Relaxed crystal structures

Pa3Co2Ge3 (Cmcm), relaxed in r2SCAN:
{"group": "Cmcm", "cell": {"a": 4.097, "b": 10.232, "c": 14.2}, "sites": [["Co", "8f", 0, 0.2091, 0.108], ["Pa", "4c", 0, 0.6355, 0.25], ["Pa", "8f", 0, 0.0823, 0.6105], ["Ge", "4c", 0, 0.3454, 0.25], ["Ge", "8f", 0, 0.3714, 0.5395]]}
